Relaxed structures: P21/m V2O5(001) on I41/amd GdVO4(100)

2 cells of V2O5(001) on 1 of GdVO4(100), with [100] along [001]; the film is strained by +1.1% and +0.9% in the plane and −0.2% along its normal. The learned potential PET-MAD placed the film on the substrate, for up to three pairs of terminations. DFT then relaxed up to 6 Å on each side of the interface, with the rest of the substrate held and the rest of the film rigid, and the same atoms of each slab alone.

The interface (12 Gd, 108 O and 36 V atoms), relaxed in r2SCAN+rVV10:
156
Lattice="6.3167 0 0 0 7.1589 0 0 0 56" pbc="T T F"
O 5.899 0 6.841
O 5.159 3.576 6.84
O 3.599 1.302 7.972
O 1.143 2.271 7.971
V 0.002 3.577 8.025
O 1.143 4.884 7.967
O 3.602 5.85 7.97
V 4.741 7.156 8.027
Gd 3.21 3.575 8.157
Gd 1.531 7.156 8.156
O 5.246 3.579 9.398
O 5.814 7.153 9.4
O 2.688 3.58 10.323
O 2.052 7.155 10.324
V 3.167 0 11.629
O 4.253 1.313 11.638
O 0.488 2.265 11.638
V 1.573 3.579 11.628
Gd 4.745 3.579 11.615
O 0.484 4.891 11.639
O 4.253 5.845 11.643
Gd 6.313 7.158 11.617
O 2.066 0 12.928
O 2.671 3.579 12.928
O 5.83 0 13.875
O 5.225 3.579 13.875
Gd 1.579 0 15.191
V 4.737 0 15.191
O 3.646 1.316 15.191
O 1.092 2.263 15.191
V 0 3.579 15.191
Gd 3.158 3.579 15.191
O 1.092 4.895 15.191
O 3.646 5.843 15.191
O 5.83 0 16.507
O 5.225 3.579 16.507
O 2.066 0 17.455
O 2.671 3.579 17.455
Gd 0 0 18.771
V 3.158 0 18.771
O 4.25 1.316 18.771
O 0.487 2.263 18.771
V 1.579 3.579 18.771
Gd 4.737 3.579 18.771
O 0.487 4.895 18.771
O 4.25 5.843 18.771
O 2.066 0 20.087
O 2.671 3.579 20.087
O 5.83 0 21.034
O 5.225 3.579 21.034
V 4.734 0.001 22.339
O 3.648 1.313 22.335
O 1.083 2.269 22.342
V 6.312 3.58 22.345
O 1.083 4.892 22.341
O 3.648 5.847 22.336
Gd 1.58 0.001 22.355
Gd 3.146 3.58 22.367
O 5.829 0.001 23.652
O 5.215 3.581 23.659
O 2.064 0.003 24.593
O 2.647 3.583 24.616
Gd 0.016 0.004 25.874
V 3.141 0.004 25.941
Gd 4.712 3.583 25.887
O 4.263 1.318 25.966
O 0.466 2.27 26.023
V 1.593 3.583 25.983
O 0.466 4.896 26.022
O 4.263 5.849 25.968
O 2.027 0.004 27.174
O 2.719 3.583 27.207
O 5.5 0.009 28.283
O 5.389 3.589 28.31
O 1.312 0.018 29.725
O 1.304 3.597 29.685
V 5.813 0.011 29.831
V 5.811 3.591 29.832
O 5.761 1.803 30.416
O 5.761 5.384 30.416
O 3.869 0.017 30.505
O 3.856 3.597 30.525
V 2.352 0.019 31.102
V 2.333 3.599 31.089
O 2.024 1.81 31.536
O 2.024 5.388 31.536
O 0.106 0.012 32.024
O 0.114 3.592 32.006
V 6.124 1.799 32.467
V 6.124 5.38 32.467
O 4.594 1.803 33.014
O 4.594 5.374 33.014
O 2.703 0.024 33.138
O 2.7 3.604 33.14
V 2.666 1.837 33.733
V 2.665 5.412 33.733
O 0.826 1.802 33.868
O 0.826 5.374 33.868
O 3.046 1.869 35.247
O 3.046 5.448 35.247
O 5.39 3.488 35.25
O 5.39 7.068 35.25
O 1.268 0.005 36.646
O 1.268 3.584 36.646
V 5.754 3.546 36.783
V 5.754 7.125 36.783
O 5.715 1.793 37.387
O 5.715 5.373 37.387
O 3.808 0.077 37.467
O 3.808 3.657 37.467
V 2.297 3.552 38.056
V 2.297 7.132 38.056
O 1.997 1.778 38.502
O 1.997 5.357 38.502
O 0.094 0.001 38.97
O 0.094 3.581 38.97
V 6.106 1.808 39.418
V 6.106 5.387 39.418
O 4.598 1.698 40.01
O 4.598 5.277 40.01
O 2.689 3.563 40.09
O 2.689 7.143 40.09
V 2.644 1.811 40.693
V 2.644 5.39 40.693
O 0.815 1.775 40.831
O 0.815 5.354 40.831
O 3.009 1.869 42.226
O 5.352 3.488 42.23
O 3.009 5.448 42.226
O 5.352 7.068 42.23
O 1.231 0.005 43.625
O 1.231 3.584 43.625
V 5.727 3.532 43.748
V 5.727 7.111 43.748
O 5.676 1.775 44.348
O 5.676 5.355 44.348
O 3.783 0.007 44.479
O 3.783 3.586 44.479
V 2.26 0.005 45.031
V 2.26 3.585 45.031
O 1.946 1.79 45.453
O 1.946 5.369 45.453
O 0.028 3.573 45.965
O 0.028 7.153 45.965
V 6.037 1.777 46.4
V 6.037 5.356 46.4
O 4.52 1.784 46.969
O 4.52 5.363 46.969
O 2.618 3.577 47.07
O 2.618 7.156 47.07
V 2.57 1.786 47.676
V 2.57 5.365 47.676
O 0.738 1.787 47.809
O 0.738 5.366 47.809
O 2.965 1.788 49.181
O 2.965 5.368 49.181

The strained slab of P21/m V2O5(001) alone (60 O and 24 V atoms), relaxed in r2SCAN+rVV10:
84
Lattice="6.3167 0 0 0 7.1589 0 0 0 34.56" pbc="T T F"
O 5.34 0.013 6.848
O 5.34 3.593 6.849
O 1.278 0.023 8.21
O 1.278 3.602 8.21
V 5.748 0.016 8.351
V 5.748 3.595 8.351
O 5.715 1.808 8.945
O 5.714 5.387 8.945
O 3.81 0.021 9.068
O 3.81 3.601 9.067
V 2.28 0.024 9.621
V 2.28 3.603 9.621
O 1.973 1.814 10.069
O 1.973 5.394 10.069
O 0.085 0.017 10.551
O 0.085 3.596 10.551
V 6.085 1.803 10.998
V 6.085 5.383 10.998
O 4.553 1.804 11.544
O 4.554 5.384 11.544
O 2.657 0.031 11.677
O 2.656 3.611 11.677
V 2.621 1.844 12.268
V 2.621 5.423 12.268
O 0.781 1.804 12.404
O 0.781 5.384 12.404
O 2.993 1.885 13.784
O 5.337 3.505 13.788
O 2.993 5.465 13.784
O 5.337 7.084 13.788
O 1.215 0.021 15.184
O 1.215 3.601 15.184
V 5.7 3.562 15.321
V 5.7 7.142 15.321
O 5.662 1.81 15.925
O 5.662 5.389 15.925
O 3.755 0.094 16.005
O 3.755 3.673 16.005
V 2.243 3.569 16.593
V 2.243 7.148 16.593
O 1.943 1.794 17.04
O 1.943 5.374 17.04
O 0.041 0.018 17.508
O 0.041 3.597 17.508
V 6.052 1.824 17.956
V 6.052 5.404 17.956
O 4.545 1.714 18.548
O 4.545 5.293 18.548
O 2.636 0 18.627
O 2.636 3.58 18.627
V 2.591 1.827 19.231
V 2.591 5.407 19.231
O 0.761 1.791 19.369
O 0.761 5.371 19.369
O 2.955 1.885 20.764
O 5.299 3.505 20.767
O 2.955 5.465 20.764
O 5.299 7.084 20.767
O 1.177 0.021 22.163
O 1.177 3.601 22.163
V 5.673 3.548 22.286
V 5.673 7.127 22.286
O 5.622 1.792 22.886
O 5.622 5.371 22.886
O 3.729 0.023 23.017
O 3.729 3.603 23.017
V 2.207 0.022 23.569
V 2.207 3.601 23.569
O 1.892 1.806 23.991
O 1.892 5.385 23.991
O 6.291 0.01 24.503
O 6.291 3.59 24.503
V 5.984 1.793 24.938
V 5.984 5.373 24.938
O 4.466 1.8 25.507
O 4.466 5.38 25.507
O 2.564 0.014 25.608
O 2.564 3.593 25.608
V 2.517 1.802 26.214
V 2.517 5.382 26.214
O 0.684 1.803 26.346
O 0.684 5.383 26.346
O 2.912 1.805 27.719
O 2.912 5.384 27.719
